Relaxed structures: P4/nmm LaSF(001) on P-3m1 CaI2(0001)

8 cells of LaSF(001) on 7 of CaI2(0001), with [010] along [1-100]; the film is strained by −3.1% and −4.1% in the plane and +4.0% along its normal. The learned potential PET-MAD placed the film on the substrate, for up to three pairs of terminations. DFT then relaxed up to 6 Å on each side of the interface, with the rest of the substrate held and the rest of the film rigid, and the same atoms of each slab alone.

The interface (21 Ca, 48 F, 42 I, 48 La and 48 S atoms), relaxed in r2SCAN+rVV10:
207
Lattice="0 7.7468 0 -15.6542 -3.8734 0 0 0 53.76" pbc="T T F"
I -13.42 -2.585 6.674
I -11.184 1.289 6.674
I -6.711 1.289 6.674
I -2.238 1.289 6.674
I -8.947 5.162 6.674
I -4.475 5.162 6.674
I -0.002 5.162 6.674
Ca -13.421 -0.005 8.44
Ca -8.949 -0.005 8.44
Ca -4.476 -0.005 8.44
Ca -11.185 3.868 8.44
Ca -6.713 3.868 8.44
Ca -2.24 3.868 8.44
Ca -0.004 7.742 8.44
I -11.182 -1.291 10.217
I -6.71 -1.291 10.217
I -13.419 2.583 10.217
I -8.946 2.583 10.217
I -4.473 2.583 10.217
I -0.001 2.583 10.217
I -2.237 6.456 10.217
I -13.418 -2.582 13.682
I -11.182 1.291 13.682
I -6.709 1.291 13.682
I -2.236 1.291 13.682
I -8.945 5.165 13.682
I -4.473 5.165 13.682
I 0 5.165 13.682
Ca -13.418 0 15.461
Ca -8.945 0 15.461
Ca -4.473 0 15.461
Ca 0 0 15.461
Ca -11.182 3.873 15.461
Ca -6.709 3.873 15.461
Ca -2.236 3.873 15.461
I -11.182 -1.291 17.24
I -6.709 -1.291 17.24
I -13.418 2.582 17.24
I -8.945 2.582 17.24
I -4.473 2.582 17.24
I 0 2.582 17.24
I -2.236 6.456 17.24
I -0.003 5.152 20.649
I -13.424 -2.614 20.659
I -11.179 1.273 20.652
I -6.708 1.266 20.657
I -2.239 1.259 20.659
I -8.954 5.139 20.656
I -4.482 5.147 20.652
Ca -13.411 -0.016 22.41
Ca -8.928 -0.023 22.421
Ca -4.46 -0.031 22.43
Ca -11.203 3.843 22.428
Ca -6.734 3.851 22.42
Ca -2.248 3.858 22.409
Ca -0.005 7.713 22.433
I -4.51 2.559 24.147
I -0.002 2.563 24.127
I -11.149 -1.316 24.151
I -6.665 -1.324 24.202
I -13.446 2.545 24.234
I -8.998 2.55 24.196
I -2.22 6.418 24.236
S -11.774 0.599 27.402
S -7.861 0.598 27.4
S -3.947 0.597 27.399
S -0.033 0.597 27.398
S -11.773 4.471 27.399
S -7.859 4.471 27.401
S -3.946 4.472 27.402
S -0.033 4.472 27.402
La -13.731 2.534 28.346
La -1.989 6.407 28.345
La -13.73 -1.34 28.373
La -9.815 -1.34 28.365
La -5.901 -1.34 28.353
La -9.819 2.534 28.354
La -5.905 2.533 28.366
La -1.99 2.533 28.374
F -13.73 -3.278 30.009
F -11.773 -1.342 30.015
F -7.859 -1.341 30.014
F -13.73 0.598 30.01
F -9.817 0.597 30.009
F -5.903 0.596 30.009
F -1.99 0.596 30.009
F -11.774 2.533 30.013
F -7.861 2.532 30.014
F -3.947 2.531 30.015
F -0.033 2.531 30.016
F -9.817 4.47 30.009
F -5.903 4.471 30.009
F -1.99 4.471 30.01
F -3.946 6.406 30.013
F -0.033 6.406 30.013
La -11.774 0.597 31.655
La -7.86 0.595 31.656
La -3.946 0.594 31.656
La -0.033 0.593 31.656
La -11.774 4.467 31.656
La -7.86 4.469 31.656
La -3.946 4.47 31.655
La -0.033 4.471 31.655
S -13.73 -1.342 32.56
S -9.817 -1.342 32.56
S -5.903 -1.342 32.56
S -13.73 2.532 32.56
S -9.817 2.532 32.56
S -5.903 2.532 32.56
S -1.99 2.532 32.56
S -1.99 6.405 32.56
S -11.774 0.595 34.675
S -7.86 0.595 34.675
S -3.947 0.595 34.675
S -0.033 0.595 34.675
S -11.774 4.468 34.675
S -7.86 4.468 34.675
S -3.947 4.468 34.675
S -0.033 4.468 34.675
La -13.731 -1.342 35.577
La -9.817 -1.342 35.577
La -5.904 -1.342 35.577
La -13.731 2.531 35.577
La -9.817 2.531 35.577
La -5.904 2.531 35.577
La -1.99 2.531 35.577
La -1.99 6.405 35.577
F -13.73 -3.278 37.221
F -11.774 -1.342 37.223
F -7.86 -1.342 37.223
F -13.73 0.595 37.221
F -9.816 0.595 37.221
F -5.903 0.595 37.221
F -1.989 0.595 37.221
F -11.774 2.532 37.223
F -7.86 2.532 37.223
F -3.946 2.532 37.223
F -0.033 2.532 37.223
F -9.816 4.468 37.221
F -5.903 4.468 37.221
F -1.989 4.468 37.221
F -3.946 6.405 37.223
F -0.033 6.405 37.223
La -11.774 0.595 38.867
La -7.86 0.595 38.867
La -3.946 0.595 38.867
La -0.033 0.595 38.867
La -11.774 4.468 38.867
La -7.86 4.468 38.867
La -3.946 4.468 38.867
La -0.033 4.468 38.867
S -13.73 -1.342 39.768
S -9.817 -1.342 39.768
S -5.903 -1.342 39.768
S -13.73 2.532 39.768
S -9.817 2.532 39.768
S -5.903 2.532 39.768
S -1.99 2.532 39.768
S -1.99 6.405 39.768
S -11.774 0.595 41.883
S -7.86 0.595 41.883
S -3.947 0.595 41.883
S -0.033 0.595 41.883
S -11.774 4.468 41.883
S -7.86 4.468 41.883
S -3.947 4.468 41.883
S -0.033 4.468 41.883
La -13.729 -1.343 42.787
La -9.815 -1.343 42.787
La -5.902 -1.343 42.787
La -13.729 2.53 42.787
La -9.815 2.53 42.787
La -5.902 2.53 42.787
La -1.988 2.53 42.787
La -1.988 6.403 42.787
F -13.726 -3.282 44.443
F -11.768 -1.346 44.445
F -7.854 -1.346 44.445
F -13.726 0.592 44.443
F -9.812 0.591 44.443
F -5.899 0.592 44.443
F -1.985 0.591 44.443
F -11.768 2.527 44.445
F -7.854 2.527 44.445
F -3.941 2.527 44.445
F -0.027 2.527 44.445
F -9.812 4.465 44.443
F -5.899 4.465 44.443
F -1.985 4.465 44.443
F -3.941 6.401 44.445
F -0.027 6.401 44.445
La -11.768 0.59 46.113
La -7.855 0.59 46.113
La -3.941 0.59 46.113
La -0.028 0.59 46.113
La -11.768 4.464 46.113
La -7.855 4.464 46.113
La -3.941 4.464 46.113
La -0.028 4.464 46.113
S -13.725 -1.342 47.089
S -9.811 -1.342 47.089
S -5.898 -1.342 47.089
S -13.725 2.531 47.089
S -9.811 2.532 47.089
S -5.898 2.531 47.089
S -1.984 2.532 47.089
S -1.984 6.405 47.089

The strained slab of P4/nmm LaSF(001) alone (48 F, 48 La and 48 S atoms), relaxed in r2SCAN+rVV10:
144
Lattice="0 7.7468 0 -15.6542 -3.8734 0 0 0 33.6" pbc="T T F"
S -11.776 0.593 6.954
S -7.862 0.593 6.954
S -3.949 0.593 6.954
S -0.035 0.593 6.954
S -11.776 4.466 6.954
S -7.862 4.466 6.954
S -3.949 4.466 6.954
S -0.035 4.466 6.954
La -13.733 -1.344 7.936
La -9.819 -1.344 7.936
La -5.905 -1.344 7.936
La -13.733 2.529 7.936
La -9.819 2.529 7.936
La -5.905 2.529 7.936
La -1.992 2.529 7.936
La -1.992 6.403 7.936
F -13.732 -3.28 9.582
F -11.775 -1.345 9.587
F -7.862 -1.345 9.587
F -13.732 0.593 9.582
F -9.819 0.593 9.582
F -5.905 0.593 9.582
F -1.992 0.593 9.582
F -11.775 2.529 9.587
F -7.862 2.529 9.587
F -3.948 2.529 9.587
F -0.035 2.529 9.587
F -9.819 4.466 9.582
F -5.905 4.466 9.582
F -1.992 4.466 9.582
F -3.948 6.402 9.587
F -0.035 6.402 9.587
La -11.776 0.593 11.235
La -7.862 0.593 11.235
La -3.949 0.593 11.235
La -0.035 0.593 11.235
La -11.776 4.466 11.235
La -7.862 4.466 11.235
La -3.949 4.466 11.235
La -0.035 4.466 11.235
S -13.733 -1.344 12.139
S -9.819 -1.344 12.139
S -5.906 -1.344 12.139
S -13.733 2.529 12.139
S -9.819 2.529 12.139
S -5.906 2.529 12.139
S -1.992 2.529 12.139
S -1.992 6.403 12.139
S -11.776 0.593 14.254
S -7.863 0.592 14.254
S -3.949 0.592 14.254
S -0.036 0.592 14.254
S -11.776 4.466 14.254
S -7.863 4.466 14.254
S -3.949 4.466 14.254
S -0.036 4.466 14.254
La -13.733 -1.344 15.157
La -9.82 -1.344 15.157
La -5.906 -1.344 15.157
La -13.733 2.529 15.157
La -9.82 2.529 15.157
La -5.906 2.529 15.157
La -1.993 2.529 15.157
La -1.993 6.402 15.157
F -13.733 -3.281 16.8
F -11.776 -1.344 16.802
F -7.863 -1.344 16.802
F -13.733 0.593 16.8
F -9.819 0.593 16.8
F -5.905 0.593 16.8
F -1.992 0.593 16.8
F -11.776 2.529 16.802
F -7.863 2.529 16.802
F -3.949 2.53 16.802
F -0.035 2.53 16.802
F -9.819 4.466 16.8
F -5.905 4.466 16.8
F -1.992 4.466 16.8
F -3.949 6.403 16.802
F -0.035 6.403 16.802
La -11.776 0.592 18.446
La -7.863 0.592 18.446
La -3.949 0.592 18.446
La -0.036 0.592 18.446
La -11.776 4.466 18.446
La -7.863 4.466 18.446
La -3.949 4.466 18.446
La -0.036 4.466 18.446
S -13.733 -1.344 19.347
S -9.819 -1.344 19.347
S -5.906 -1.344 19.347
S -13.733 2.529 19.347
S -9.819 2.529 19.347
S -5.906 2.529 19.347
S -1.992 2.529 19.347
S -1.992 6.403 19.347
S -11.776 0.593 21.462
S -7.863 0.592 21.462
S -3.949 0.592 21.462
S -0.036 0.592 21.462
S -11.776 4.466 21.462
S -7.863 4.466 21.462
S -3.949 4.466 21.462
S -0.036 4.466 21.462
La -13.731 -1.346 22.366
La -9.818 -1.346 22.366
La -5.904 -1.346 22.366
La -13.731 2.528 22.366
La -9.818 2.528 22.366
La -5.904 2.528 22.366
La -1.991 2.528 22.366
La -1.991 6.401 22.366
F -13.729 -3.284 24.022
F -11.771 -1.349 24.024
F -7.857 -1.349 24.024
F -13.729 0.589 24.022
F -9.815 0.589 24.022
F -5.901 0.589 24.022
F -1.988 0.589 24.022
F -11.771 2.525 24.024
F -7.857 2.525 24.024
F -3.943 2.525 24.024
F -0.03 2.525 24.024
F -9.815 4.463 24.022
F -5.901 4.463 24.022
F -1.988 4.463 24.022
F -3.943 6.398 24.024
F -0.03 6.398 24.024
La -11.771 0.588 25.692
La -7.857 0.588 25.692
La -3.944 0.588 25.692
La -0.03 0.588 25.692
La -11.771 4.461 25.692
La -7.857 4.461 25.692
La -3.944 4.461 25.692
La -0.03 4.461 25.692
S -13.728 -1.344 26.668
S -9.814 -1.344 26.668
S -5.901 -1.344 26.668
S -13.728 2.529 26.668
S -9.814 2.529 26.668
S -5.901 2.529 26.668
S -1.987 2.529 26.668
S -1.987 6.403 26.668
